Relaxed structures from a DFT study of these cases:
- N in place of one Ni atom 0.1 Å below the Ni/Si-terminated NiSi(010) surface; axes b < a < c
- N in place of one Ni atom 1.6 Å below the Ni/Si-terminated NiSi(010) surface; axes b < a < c
- N in place of one Ni atom 3.3 Å below the Ni/Si-terminated NiSi(010) surface; axes b < a < c
- N in place of one Ni atom 5.0 Å below the Ni/Si-terminated NiSi(010) surface; axes b < a < c

They can include metastable forms, forms that only their symmetry keeps from distorting, and reference structures, such as a clean host or a free molecule. Many lattices were held, and may come from another functional. Learned potentials proposed many of the starting structures, and made any amorphous part.

A slab (1 N, 27 Ni and 28 Si atoms), relaxed in rev-vdW-DF2 with the first 16 atoms held:
56
Lattice="7.6088 0 0 -0.6272 7.5829 0 0 0 23.6" pbc="T T F"
Ni 6.301 1.15 5.5
Ni 0.941 2.583 5.5
Si 3.208 2.787 5.5
Si 6.317 3.427 5.5
Ni 2.183 4.942 5.5
Ni 4.431 6.374 5.5
Si 6.699 6.578 5.5
Si 2.199 7.218 5.5
Si 4.782 0.365 7.181
Si 0.283 1.005 7.181
Ni 2.55 1.209 7.181
Ni 4.799 2.641 7.181
Si 0.664 4.156 7.181
Si 3.774 4.796 7.181
Ni 6.041 5 7.181
Ni 0.681 6.433 7.181
Si 3.186 2.791 8.82
Si 6.332 3.417 8.826
Si 6.692 6.586 8.843
Si 2.2 7.203 8.839
Ni 6.294 1.141 8.859
Ni 0.927 2.568 8.868
Ni 2.168 4.929 8.88
Ni 4.425 6.367 8.888
Si 4.76 0.387 10.522
Si 0.276 0.991 10.54
Ni 2.546 1.212 10.507
Ni 4.805 2.646 10.473
Si 0.642 4.144 10.535
Si 3.789 4.761 10.51
Ni 6.053 4.994 10.516
Ni 0.68 6.442 10.535
Ni 2.183 4.955 12.125
Ni 4.415 6.375 12.136
Ni 6.295 1.129 12.217
Ni 0.931 2.559 12.208
Si 3.191 2.768 12.17
Si 6.317 3.39 12.18
Si 6.68 6.58 12.202
Si 2.198 7.253 12.226
Ni 4.774 2.634 13.782
Si 0.658 4.206 13.804
Si 3.775 4.766 13.78
Ni 6.046 4.94 13.833
Ni 0.668 6.452 13.838
Si 4.847 0.368 13.897
Ni 2.559 1.222 13.93
Si 0.217 1.031 13.992
Ni 2.176 4.9 15.347
Ni 4.381 6.272 15.339
Ni 0.933 2.637 15.364
Si 6.553 6.669 15.378
Si 6.364 3.261 15.525
Si 2.292 7.155 15.473
Si 3.235 2.883 15.576
N 4.886 2.544 15.951

A slab (1 N, 27 Ni and 28 Si atoms), relaxed in rev-vdW-DF2 with the first 16 atoms held:
56
Lattice="7.6088 0 0 -0.6272 7.5829 0 0 0 23.6" pbc="T T F"
Ni 6.301 1.15 5.5
Ni 0.941 2.583 5.5
Si 3.208 2.787 5.5
Si 6.317 3.427 5.5
Ni 2.183 4.942 5.5
Ni 4.431 6.374 5.5
Si 6.699 6.578 5.5
Si 2.199 7.218 5.5
Si 4.782 0.365 7.181
Si 0.283 1.005 7.181
Ni 2.55 1.209 7.181
Ni 4.799 2.641 7.181
Si 0.664 4.156 7.181
Si 3.774 4.796 7.181
Ni 6.041 5 7.181
Ni 0.681 6.433 7.181
Si 3.188 2.792 8.825
Si 6.33 3.407 8.818
Si 6.693 6.592 8.841
Si 2.212 7.201 8.831
Ni 6.289 1.134 8.863
Ni 0.925 2.566 8.862
Ni 2.176 4.931 8.882
Ni 4.427 6.372 8.88
Ni 2.53 1.199 10.481
Ni 4.8 2.638 10.476
Si 0.653 4.151 10.526
Si 3.81 4.799 10.52
Ni 6.07 4.997 10.489
Ni 0.681 6.452 10.537
Si 4.775 0.366 10.574
Si 0.255 0.99 10.552
Si 3.15 2.766 12.108
Si 6.358 3.397 12.131
Ni 2.178 4.964 12.119
Ni 0.923 2.548 12.199
Ni 4.417 6.358 12.2
Si 6.682 6.602 12.202
Si 2.24 7.259 12.212
Ni 6.285 1.117 12.259
Ni 4.752 2.68 13.606
Si 0.686 4.2 13.805
Si 3.808 4.756 13.753
Ni 6.081 4.959 13.794
Ni 0.683 6.452 13.848
Ni 2.548 1.196 13.895
Si 0.237 1 14.011
Si 5.321 0.689 14.564
Ni 0.96 2.637 15.349
Si 2.447 7.1 15.281
Si 3.292 2.783 15.436
Ni 2.262 4.852 15.355
Ni 4.488 6.196 15.354
Si 6.429 3.378 15.499
Si 6.688 6.555 15.517
N 5.04 2.253 15.645

A slab (1 N, 27 Ni and 28 Si atoms), relaxed in rev-vdW-DF2 with the first 16 atoms held:
56
Lattice="7.6088 0 0 -0.6272 7.5829 0 0 0 23.6" pbc="T T F"
Ni 6.301 1.15 5.5
Ni 0.941 2.583 5.5
Si 3.208 2.787 5.5
Si 6.317 3.427 5.5
Ni 2.183 4.942 5.5
Ni 4.431 6.374 5.5
Si 6.699 6.578 5.5
Si 2.199 7.218 5.5
Si 4.782 0.365 7.181
Si 0.283 1.005 7.181
Ni 2.55 1.209 7.181
Ni 4.799 2.641 7.181
Si 0.664 4.156 7.181
Si 3.774 4.796 7.181
Ni 6.041 5 7.181
Ni 0.681 6.433 7.181
Si 3.189 2.788 8.837
Si 6.321 3.415 8.834
Si 6.691 6.581 8.834
Si 2.207 7.212 8.839
Ni 6.29 1.141 8.879
Ni 0.935 2.571 8.867
Ni 2.174 4.936 8.863
Ni 4.421 6.359 8.878
Si 4.747 0.366 10.513
Si 0.308 0.973 10.498
Ni 4.777 2.649 10.509
Si 0.652 4.183 10.504
Si 3.75 4.774 10.547
Ni 6.035 5.01 10.492
Ni 0.701 6.45 10.517
Ni 2.563 1.194 10.555
Ni 6.309 1.153 12.113
Ni 0.934 2.573 12.126
Si 6.354 3.434 12.131
Ni 4.428 6.369 12.145
Si 3.182 2.716 12.236
Ni 2.155 4.947 12.214
Si 6.689 6.577 12.179
Si 2.146 7.268 12.341
Si 4.702 0.483 13.715
Si 0.389 1.019 13.78
Ni 4.843 2.709 13.797
Si 3.815 4.77 13.78
Ni 6.071 4.977 13.827
Si 0.658 4.083 13.871
Ni 0.622 6.408 13.898
Ni 4.312 6.435 15.217
Ni 6.258 1.141 15.259
Ni 2.226 4.854 15.334
Si 2.188 7.3 15.318
Ni 0.906 2.485 15.431
Si 6.551 6.676 15.416
Si 3.291 2.778 15.498
Si 6.414 3.392 15.517
N 2.453 1.325 15.872

A slab (1 N, 27 Ni and 28 Si atoms), relaxed in rev-vdW-DF2 with the first 16 atoms held:
56
Lattice="7.6088 0 0 -0.6272 7.5829 0 0 0 23.6" pbc="T T F"
Ni 6.301 1.15 5.5
Ni 0.941 2.583 5.5
Si 3.208 2.787 5.5
Si 6.317 3.427 5.5
Ni 2.183 4.942 5.5
Ni 4.431 6.374 5.5
Si 6.699 6.578 5.5
Si 2.199 7.218 5.5
Si 4.782 0.365 7.181
Si 0.283 1.005 7.181
Ni 2.55 1.209 7.181
Ni 4.799 2.641 7.181
Si 0.664 4.156 7.181
Si 3.774 4.796 7.181
Ni 6.041 5 7.181
Ni 0.681 6.433 7.181
Si 3.177 2.809 8.815
Si 6.286 3.415 8.849
Si 6.706 6.602 8.847
Si 2.237 7.162 8.795
Ni 6.278 1.152 8.856
Ni 0.908 2.594 8.913
Ni 2.169 4.915 8.912
Ni 4.463 6.335 8.858
Ni 2.561 1.178 10.38
Si 4.76 0.372 10.474
Si 0.281 1.036 10.534
Si 3.822 4.822 10.543
Ni 0.681 6.463 10.505
Ni 4.677 2.658 10.557
Si 0.696 4.14 10.609
Ni 6.112 4.965 10.559
Ni 6.276 1.157 12.177
Si 2.861 2.544 12.227
Si 6.113 3.381 12.201
N 1.358 3.56 12.209
Ni 2.309 5.258 12.161
Ni 4.475 6.438 12.16
Si 6.737 6.648 12.195
Si 2.152 7.428 12.215
Ni 4.649 2.638 13.816
Si 0.682 4.183 13.787
Si 3.812 4.837 13.828
Ni 6.098 4.99 13.774
Si 4.792 0.337 13.921
Si 0.279 1.042 13.871
Ni 0.682 6.481 13.883
Ni 2.577 1.135 14.079
Ni 6.256 1.138 15.421
Ni 0.858 2.621 15.358
Si 6.331 3.411 15.418
Ni 2.152 4.898 15.363
Ni 4.481 6.271 15.443
Si 3.115 2.888 15.511
Si 6.686 6.669 15.501
Si 2.352 7.09 15.591

A slab (1 N, 27 Ni and 28 Si atoms), relaxed in rev-vdW-DF2 with the first 16 atoms held:
56
Lattice="7.6088 0 0 -0.6272 7.5829 0 0 0 23.6" pbc="T T F"
Ni 6.301 1.15 5.5
Ni 0.941 2.583 5.5
Si 3.208 2.787 5.5
Si 6.317 3.427 5.5
Ni 2.183 4.942 5.5
Ni 4.431 6.374 5.5
Si 6.699 6.578 5.5
Si 2.199 7.218 5.5
Si 4.782 0.365 7.181
Si 0.283 1.005 7.181
Ni 2.55 1.209 7.181
Ni 4.799 2.641 7.181
Si 0.664 4.156 7.181
Si 3.774 4.796 7.181
Ni 6.041 5 7.181
Ni 0.681 6.433 7.181
Ni 0.93 2.586 8.76
Si 3.206 2.75 8.848
Si 6.326 3.393 8.803
Ni 6.396 1.111 8.923
Ni 2.177 4.909 8.87
Ni 4.358 6.4 8.896
Si 6.65 6.526 8.85
Si 2.143 7.218 8.89
N 2.129 0.222 10.508
Si 4.92 0.393 10.532
Si 0.596 1.178 10.545
Ni 4.814 2.625 10.522
Si 3.755 4.724 10.523
Ni 6.01 4.917 10.52
Ni 0.537 6.12 10.521
Si 0.683 3.941 10.552
Ni 6.411 1.116 12.134
Si 2.17 7.213 12.109
Si 3.219 2.746 12.205
Ni 2.178 4.902 12.176
Ni 4.366 6.389 12.15
Si 6.641 6.515 12.181
Si 6.314 3.401 12.259
Ni 0.928 2.595 12.365
Ni 2.584 1.163 13.803
Ni 0.686 6.456 13.796
Si 4.828 0.372 13.87
Si 0.298 0.949 13.898
Ni 4.803 2.633 13.902
Si 0.645 4.228 13.923
Si 3.761 4.78 13.87
Ni 6.02 5.003 13.895
Ni 6.301 1.106 15.448
Ni 0.927 2.552 15.369
Ni 2.17 4.929 15.439
Ni 4.419 6.35 15.406
Si 3.163 2.834 15.498
Si 6.392 3.379 15.515
Si 6.705 6.619 15.534
Si 2.286 7.203 15.5
